Relaxed surfaces of LaCu2In2 (C2/m)

Miller indices refer to the conventional cell with roughly a = 10.5 Å, b = 4.3 Å, c = 4.9 Å, beta = 106.7°. A slab's termination, or an adsorbate's site, needn't be the most stable one. Unless it was free, the lattice is the bulk crystal's, which may come from another functional.

A (310) slab (12 Cu, 12 In and 6 La atoms), relaxed in PBEsol:
30
Lattice="4.9462 0 0 -1.4923 8.0898 0 0 0 29.7744" pbc="T T F"
Cu 3.462 1.591 8.059
In 0.818 7.226 8.172
In 1.002 2.165 8.325
La 3.475 4.689 8.502
Cu 3.335 7.797 8.803
Cu 2.037 6.362 10.446
In 0.913 3.915 10.787
La 3.482 1.391 10.996
In -0.416 6.908 11.11
Cu 3.4 4.485 11.491
Cu 2.034 3.052 13.07
In 0.894 0.631 13.417
La 1.968 6.158 13.576
In -0.422 3.586 13.754
Cu 3.385 1.175 14.11
Cu 0.539 7.825 15.665
In -0.601 5.413 16.02
La 1.955 2.842 16.198
In 4.521 0.279 16.357
Cu 1.89 5.948 16.704
Cu 0.523 4.515 18.284
In 4.339 2.092 18.665
La 0.442 7.609 18.778
In 3.01 5.085 18.988
Cu 1.886 2.638 19.328
Cu 0.588 1.203 20.972
La 0.449 4.311 21.272
In 2.921 6.835 21.449
In 3.105 1.774 21.602
Cu 0.461 7.409 21.716

A (40-1) slab (12 Cu, 12 In and 6 La atoms), relaxed in PBEsol:
30
Lattice="4.2423 0 0 2.1212 9.7731 0 0 0 29.2656" pbc="T T F"
Cu 2.121 5.556 8.061
In 4.242 7.129 8.131
In 2.121 2.858 8.353
La 2.121 9.729 8.5
Cu 4.242 4.488 8.726
Cu 2.121 1.128 10.326
In 4.242 2.756 10.753
La 2.121 5.563 10.889
In 4.242 8.314 10.876
Cu 4.242 0.175 11.384
Cu 4.242 6.66 12.89
La 2.121 1.322 13.339
In 2.121 8.262 13.333
In 4.242 4.077 13.393
Cu 2.121 5.674 13.891
Cu 4.242 2.388 15.375
In 2.121 3.985 15.873
La 4.242 6.74 15.927
In 2.121 9.574 15.933
Cu 2.121 1.402 16.375
Cu 2.121 7.887 17.882
La 4.242 2.499 18.377
In 4.242 9.521 18.39
In 2.121 5.306 18.512
Cu 4.242 6.935 18.939
Cu 2.121 3.575 20.54
La 2.121 8.106 20.765
In 4.242 5.204 20.913
In 2.121 0.934 21.134
Cu 4.242 2.507 21.204

A (100) slab (6 Cu, 6 In and 3 La atoms), relaxed in PBEsol with the first 5 atoms held:
15
Lattice="4.2423 0 0 0 4.9462 0 0 0 29.1582" pbc="T T F"
In 2.121 4.346 12.815
Cu 2.121 1.888 13.672
Cu 0 0.543 14.019
In 0 3.032 14.876
La 2.121 0.469 16.343
In 0 0.808 7.9
Cu 0 3.3 8.735
Cu 2.121 2.041 9.002
In 2.121 4.5 9.843
La 0 2 11.397
In 0 2.804 17.73
Cu 0 0.37 18.687
Cu 2.121 3.828 18.976
In 2.121 1.318 20.106
La 0 3.665 20.993

A (010) slab (12 Cu, 12 In and 6 La atoms), relaxed in PBEsol:
30
Lattice="4.9462 0 0 1.9616 9.9901 0 0 0 26.2458" pbc="T T F"
In 1.016 3.484 7.806
In 5.892 6.506 7.806
Cu 3.476 2.669 7.921
Cu 3.432 7.321 7.921
La 0 0 8.067
La 3.454 4.995 9.822
In 2.358 1.44 10.013
Cu 4.848 2.272 9.99
Cu 2.06 7.718 9.99
In 4.55 8.55 10.013
In 1.06 3.542 12.042
In 5.848 6.448 12.042
Cu 3.513 2.68 12.069
Cu 3.395 7.31 12.069
La 0 0 12.171
La 3.454 4.995 14.075
In 2.394 1.453 14.204
Cu 4.887 2.315 14.177
Cu 2.02 7.676 14.177
In 4.514 8.537 14.204
In 1.096 3.555 16.233
In 5.812 6.435 16.233
Cu 3.552 2.723 16.256
Cu 3.356 7.267 16.256
La 0 0 16.424
La 3.454 4.995 18.178
Cu 4.925 2.326 18.325
Cu 1.983 7.664 18.325
In 2.438 1.511 18.44
In 4.47 8.479 18.44
